Relaxed structures from a DFT study of atomic Cl on the stepped Mo(321) surface; 1.8 Cl atoms/nm²

They can include metastable forms, forms that only their symmetry keeps from distorting, and reference structures, such as a clean host or a free molecule. Many lattices were held, and may come from another functional. Learned potentials proposed many of the starting structures, and made any amorphous part.

A slab (1 Cl and 39 Mo atoms), relaxed in rev-vdW-DF2 with the first 12 atoms held:
40
Lattice="8.1806 0 0 -3.6358 6.802 0 0 0 23.6" pbc="T T F"
Mo 0.909 1.943 5.5
Mo 3.636 1.943 5.5
Mo 6.363 1.943 5.5
Mo 0 4.373 6.341
Mo 2.727 4.373 6.341
Mo 5.454 4.373 6.341
Mo 0 0 7.183
Mo 2.727 0 7.183
Mo 5.454 0 7.183
Mo -0.909 2.429 8.025
Mo 1.818 2.429 8.025
Mo 4.545 2.429 8.025
Mo -1.85 4.842 8.809
Mo 0.876 4.843 8.806
Mo 3.603 4.846 8.809
Mo 0.88 0.467 9.678
Mo 3.608 0.466 9.683
Mo 6.337 0.466 9.683
Mo -0.008 2.906 10.529
Mo 2.723 2.906 10.519
Mo 5.438 2.908 10.529
Mo -0.907 5.346 11.376
Mo 1.819 5.338 11.378
Mo 4.552 5.34 11.386
Mo 1.825 0.962 12.228
Mo 4.556 0.963 12.227
Mo 7.279 0.951 12.226
Mo 0.877 3.386 13.006
Mo 6.356 3.394 13.047
Mo 3.61 3.393 13.075
Mo -2.759 5.786 13.943
Mo -0.02 5.79 13.921
Mo 2.68 5.79 13.914
Mo 2.652 1.445 14.613
Mo 5.374 1.443 14.625
Mo -0.06 1.452 14.617
Mo -0.898 3.833 15.402
Mo 4.564 3.827 15.436
Mo 1.744 3.874 15.474
Cl 3.171 4.11 17.446

A slab (1 Cl and 39 Mo atoms), relaxed in rev-vdW-DF2 with the first 12 atoms held:
40
Lattice="8.1806 0 0 -3.6358 6.802 0 0 0 23.6" pbc="T T F"
Mo 0.909 1.943 5.5
Mo 3.636 1.943 5.5
Mo 6.363 1.943 5.5
Mo 0 4.373 6.341
Mo 2.727 4.373 6.341
Mo 5.454 4.373 6.341
Mo 0 0 7.183
Mo 2.727 0 7.183
Mo 5.454 0 7.183
Mo -0.909 2.429 8.025
Mo 1.818 2.429 8.025
Mo 4.545 2.429 8.025
Mo -1.85 4.844 8.808
Mo 0.875 4.844 8.808
Mo 3.603 4.846 8.806
Mo 0.882 0.467 9.68
Mo 3.609 0.466 9.683
Mo 6.335 0.468 9.676
Mo -0.015 2.906 10.523
Mo 2.709 2.911 10.524
Mo 5.437 2.906 10.524
Mo -0.901 5.338 11.381
Mo 1.826 5.342 11.373
Mo 4.552 5.341 11.372
Mo 1.822 0.973 12.232
Mo 4.542 0.958 12.209
Mo 7.275 0.962 12.236
Mo 6.365 3.39 13.049
Mo 0.895 3.394 13.065
Mo 3.642 3.39 13.05
Mo -2.745 5.819 13.922
Mo 2.705 5.81 13.899
Mo -0.025 5.86 13.916
Mo 2.67 1.461 14.65
Mo -0.014 1.397 14.678
Mo 5.371 1.443 14.663
Mo -0.938 3.849 15.372
Mo 1.771 3.87 15.383
Mo 4.443 3.89 15.386
Cl 6.847 1.707 16.811

A slab (1 Cl and 39 Mo atoms), relaxed in rev-vdW-DF2 with the first 12 atoms held:
40
Lattice="8.1806 0 0 -3.6358 6.802 0 0 0 23.6" pbc="T T F"
Mo 0.909 1.943 5.5
Mo 3.636 1.943 5.5
Mo 6.363 1.943 5.5
Mo 0 4.373 6.341
Mo 2.727 4.373 6.341
Mo 5.454 4.373 6.341
Mo 0 0 7.183
Mo 2.727 0 7.183
Mo 5.454 0 7.183
Mo -0.909 2.429 8.025
Mo 1.818 2.429 8.025
Mo 4.545 2.429 8.025
Mo -1.845 4.844 8.802
Mo 0.88 4.849 8.808
Mo 3.604 4.851 8.812
Mo 0.882 0.466 9.687
Mo 3.616 0.471 9.68
Mo 6.335 0.47 9.685
Mo -0.005 2.916 10.519
Mo 2.716 2.907 10.522
Mo 5.441 2.912 10.518
Mo -0.862 5.314 11.353
Mo 1.841 5.344 11.381
Mo 4.567 5.303 11.363
Mo 1.84 0.963 12.205
Mo 4.532 0.952 12.24
Mo 7.207 1.068 12.187
Mo 3.641 3.331 13.062
Mo -1.82 3.41 13.053
Mo 0.92 3.407 13.072
Cl -3.108 6.204 13.589
Mo -0.007 5.821 13.943
Mo 2.7 5.776 13.953
Mo 5.393 1.418 14.7
Mo -0.076 1.558 14.727
Mo 2.697 1.386 14.762
Mo 4.482 3.726 15.403
Mo 1.79 3.838 15.406
Mo -0.986 3.891 15.444
Mo -2.229 6.152 15.679

A slab (1 Cl and 39 Mo atoms), relaxed in rev-vdW-DF2 with the first 12 atoms held:
40
Lattice="8.1806 0 0 -3.6358 6.802 0 0 0 23.6" pbc="T T F"
Mo 0.909 1.943 5.5
Mo 3.636 1.943 5.5
Mo 6.363 1.943 5.5
Mo 0 4.373 6.341
Mo 2.727 4.373 6.341
Mo 5.454 4.373 6.341
Mo 0 0 7.183
Mo 2.727 0 7.183
Mo 5.454 0 7.183
Mo -0.909 2.429 8.025
Mo 1.818 2.429 8.025
Mo 4.545 2.429 8.025
Mo 3.398 4.689 8.704
Mo -1.749 4.771 8.655
Mo 0.846 4.887 8.893
Mo 3.632 0.534 9.768
Mo 6.292 0.544 9.796
Mo 1.005 0.886 9.808
Cl 4.906 5.599 10.063
Mo 5.394 2.922 10.641
Mo -0.08 3.038 10.67
Mo 2.707 3.005 10.742
Mo 1.727 5.403 11.545
Mo -0.949 5.439 11.568
Mo 4.386 5.354 12.165
Mo 4.506 1.012 12.412
Mo 7.211 1.072 12.441
Mo 1.753 1.008 12.469
Mo 0.84 3.486 13.252
Mo 6.304 3.452 13.271
Mo 3.538 3.35 13.368
Mo -0.056 5.865 14.111
Mo 2.602 5.898 14.265
Mo -2.794 5.884 14.392
Mo -0.159 1.541 14.87
Mo 2.555 1.457 14.865
Mo 5.32 1.476 14.881
Mo -1.014 3.873 15.62
Mo 1.691 3.871 15.627
Mo 4.464 3.794 15.694

A slab (1 Cl and 39 Mo atoms), relaxed in rev-vdW-DF2 with the first 12 atoms held:
40
Lattice="8.1806 0 0 -3.6358 6.802 0 0 0 23.6" pbc="T T F"
Mo 0.909 1.943 5.5
Mo 3.636 1.943 5.5
Mo 6.363 1.943 5.5
Mo 0 4.373 6.341
Mo 2.727 4.373 6.341
Mo 5.454 4.373 6.341
Mo 0 0 7.183
Mo 2.727 0 7.183
Mo 5.454 0 7.183
Mo -0.909 2.429 8.025
Mo 1.818 2.429 8.025
Mo 4.545 2.429 8.025
Mo 3.604 4.844 8.818
Mo -1.851 4.852 8.82
Mo 0.887 4.852 8.819
Mo 0.882 0.399 9.618
Mo 3.668 0.446 9.678
Mo 6.35 0.472 9.696
Mo 2.768 2.924 10.524
Mo 5.447 2.921 10.537
Mo -0.089 3.027 10.509
Mo 1.818 5.347 11.425
Mo 4.548 5.311 11.444
Mo -0.917 5.394 11.436
Cl 1.361 1.359 11.689
Mo 4.613 0.945 12.233
Mo 7.23 0.928 12.354
Mo -1.796 3.392 13.116
Mo 0.908 3.393 13.125
Mo 3.721 3.444 13.083
Mo 2.407 1.175 13.841
Mo -2.77 5.765 14.036
Mo 2.703 5.785 14.023
Mo 0.069 5.661 14.098
Mo -0.206 1.364 14.823
Mo 5.194 1.399 14.778
Mo 1.884 3.567 15.434
Mo -0.992 3.709 15.481
Mo 4.469 3.756 15.49
Mo 2.975 1.139 16.059

A slab (1 Cl and 39 Mo atoms), relaxed in rev-vdW-DF2 with the first 12 atoms held:
40
Lattice="8.1806 0 0 -3.6358 6.802 0 0 0 23.6" pbc="T T F"
Mo 0.909 1.943 5.5
Mo 3.636 1.943 5.5
Mo 6.363 1.943 5.5
Mo 0 4.373 6.341
Mo 2.727 4.373 6.341
Mo 5.454 4.373 6.341
Mo 0 0 7.183
Mo 2.727 0 7.183
Mo 5.454 0 7.183
Mo -0.909 2.429 8.025
Mo 1.818 2.429 8.025
Mo 4.545 2.429 8.025
Mo -1.859 4.843 8.807
Mo 0.912 4.872 8.779
Mo 3.61 4.85 8.809
Mo 0.874 0.51 9.679
Mo 3.605 0.474 9.66
Mo 6.339 0.468 9.684
Mo -0.013 2.944 10.538
Mo 2.693 2.912 10.533
Mo 5.388 2.857 10.503
Cl -1.168 4.954 11.309
Mo 1.856 5.323 11.37
Mo 4.5 5.36 11.401
Mo 1.787 0.955 12.226
Mo 4.542 0.963 12.192
Mo 7.28 0.967 12.249
Mo 6.331 3.397 13.05
Mo 0.974 3.312 13.102
Mo 3.649 3.383 13.09
Mo -0.098 5.786 13.737
Mo 2.67 5.795 13.966
Mo -2.847 5.857 14.022
Mo -0.093 1.434 14.708
Mo 2.644 1.411 14.718
Mo 5.356 1.367 14.708
Mo -1.009 3.829 15.364
Mo 4.505 3.788 15.43
Mo 1.733 3.913 15.455
Mo 0.53 6.263 15.982

A slab (1 Cl and 39 Mo atoms), relaxed in rev-vdW-DF2 with the first 12 atoms held:
40
Lattice="8.1806 0 0 -3.6358 6.802 0 0 0 23.6" pbc="T T F"
Mo 0.909 1.943 5.5
Mo 3.636 1.943 5.5
Mo 6.363 1.943 5.5
Mo 0 4.373 6.341
Mo 2.727 4.373 6.341
Mo 5.454 4.373 6.341
Mo 0 0 7.183
Mo 2.727 0 7.183
Mo 5.454 0 7.183
Mo -0.909 2.429 8.025
Mo 1.818 2.429 8.025
Mo 4.545 2.429 8.025
Mo -1.854 4.845 8.814
Mo 0.876 4.855 8.8
Mo 3.594 4.853 8.814
Mo 0.886 0.459 9.671
Mo 3.598 0.46 9.686
Mo 6.321 0.482 9.693
Mo 0.022 2.896 10.451
Mo 2.722 2.902 10.525
Mo 5.433 2.904 10.5
Mo 4.481 5.361 11.318
Mo -0.911 5.305 11.392
Mo 1.797 5.353 11.377
Mo 1.806 0.94 12.216
Mo 4.525 0.96 12.252
Mo 7.262 1.014 12.256
Cl -1.481 3.393 12.939
Mo 3.637 3.391 13.03
Mo 0.955 3.382 13.079
Mo -2.792 5.803 13.835
Mo 2.681 5.807 13.91
Mo 0.01 5.88 13.998
Mo 2.66 1.403 14.731
Mo 5.377 1.398 14.668
Mo -0.016 1.315 14.784
Mo 4.43 3.823 15.334
Mo -0.939 3.885 15.257
Mo 1.746 3.805 15.444
Mo -2.031 6.241 16.067

A slab (1 Cl and 39 Mo atoms), relaxed in rev-vdW-DF2 with the first 12 atoms held:
40
Lattice="8.1806 0 0 -3.6358 6.802 0 0 0 23.6" pbc="T T F"
Mo 0.909 1.943 5.5
Mo 3.636 1.943 5.5
Mo 6.363 1.943 5.5
Mo 0 4.373 6.341
Mo 2.727 4.373 6.341
Mo 5.454 4.373 6.341
Mo 0 0 7.183
Mo 2.727 0 7.183
Mo 5.454 0 7.183
Mo -0.909 2.429 8.025
Mo 1.818 2.429 8.025
Mo 4.545 2.429 8.025
Mo -1.847 4.841 8.814
Mo 0.87 4.847 8.824
Mo 3.601 4.839 8.813
Mo 0.951 0.448 9.592
Mo 3.623 0.468 9.708
Mo 6.263 0.459 9.667
Mo 2.723 2.917 10.536
Mo -0.019 2.96 10.538
Mo 5.394 2.958 10.56
Mo 1.789 5.322 11.445
Mo 4.532 5.3 11.441
Mo -0.905 5.351 11.421
Cl 7.641 0.825 11.533
Mo 1.893 0.966 12.267
Mo 4.566 0.964 12.311
Mo 3.651 3.37 13.112
Mo 6.343 3.427 13.089
Mo 0.951 3.473 13.088
Mo -0.424 1.238 13.895
Mo -0.045 5.834 14.012
Mo 2.668 5.752 14.005
Mo -2.701 5.682 14.126
Mo 2.442 1.424 14.766
Mo 5.227 1.387 14.81
Mo -0.873 3.631 15.434
Mo 4.465 3.739 15.481
Mo 1.713 3.806 15.484
Mo 0.249 1.228 16.085

A slab (1 Cl and 39 Mo atoms), relaxed in rev-vdW-DF2 with the first 12 atoms held:
40
Lattice="8.1806 0 0 -3.6358 6.802 0 0 0 23.6" pbc="T T F"
Mo 0.909 1.943 5.5
Mo 3.636 1.943 5.5
Mo 6.363 1.943 5.5
Mo 0 4.373 6.341
Mo 2.727 4.373 6.341
Mo 5.454 4.373 6.341
Mo 0 0 7.183
Mo 2.727 0 7.183
Mo 5.454 0 7.183
Mo -0.909 2.429 8.025
Mo 1.818 2.429 8.025
Mo 4.545 2.429 8.025
Mo -1.847 4.849 8.809
Mo 3.609 4.844 8.802
Mo 0.878 4.851 8.814
Mo 0.889 0.471 9.681
Mo 3.607 0.471 9.682
Mo 6.336 0.466 9.688
Mo -0.012 2.905 10.524
Mo 2.713 2.913 10.518
Mo 5.448 2.917 10.518
Mo -0.885 5.344 11.38
Mo 1.839 5.306 11.365
Mo 4.59 5.313 11.354
Mo 1.805 0.95 12.239
Mo 7.292 0.961 12.211
Mo 4.479 1.066 12.178
Mo 0.917 3.334 13.061
Mo -1.805 3.406 13.071
Mo 3.636 3.406 13.051
Cl 2.354 6.203 13.616
Mo -2.733 5.818 13.944
Mo -0.022 5.777 13.95
Mo 2.673 1.418 14.692
Mo 5.389 1.547 14.714
Mo -0.024 1.386 14.763
Mo 1.757 3.729 15.402
Mo -0.934 3.832 15.405
Mo 4.474 3.891 15.446
Mo 3.247 6.133 15.701

A slab (1 Cl and 39 Mo atoms), relaxed in rev-vdW-DF2 with the first 12 atoms held:
40
Lattice="8.1806 0 0 -3.6358 6.802 0 0 0 23.6" pbc="T T F"
Mo 0.909 1.943 5.5
Mo 3.636 1.943 5.5
Mo 6.363 1.943 5.5
Mo 0 4.373 6.341
Mo 2.727 4.373 6.341
Mo 5.454 4.373 6.341
Mo 0 0 7.183
Mo 2.727 0 7.183
Mo 5.454 0 7.183
Mo -0.909 2.429 8.025
Mo 1.818 2.429 8.025
Mo 4.545 2.429 8.025
Mo -1.852 4.844 8.808
Mo 0.875 4.845 8.807
Mo 3.606 4.847 8.805
Mo 0.879 0.468 9.682
Mo 3.61 0.47 9.676
Mo 6.335 0.464 9.685
Mo -0.014 2.908 10.521
Mo 2.716 2.909 10.524
Mo 5.439 2.909 10.526
Mo -0.898 5.342 11.374
Mo 1.828 5.336 11.362
Mo 4.547 5.337 11.384
Mo 1.826 0.969 12.215
Mo 4.561 0.96 12.238
Mo 7.277 0.969 12.234
Mo 6.362 3.384 13.049
Mo 0.914 3.394 13.05
Mo 3.645 3.379 13.068
Mo -2.744 5.813 13.921
Mo -0.046 5.805 13.864
Mo 2.722 5.816 13.911
Mo 2.648 1.431 14.637
Mo -0.024 1.474 14.622
Mo 5.343 1.414 14.726
Mo 4.565 3.81 15.381
Mo -0.936 3.854 15.381
Mo 1.734 3.891 15.417
Cl 2.255 6.295 16.428
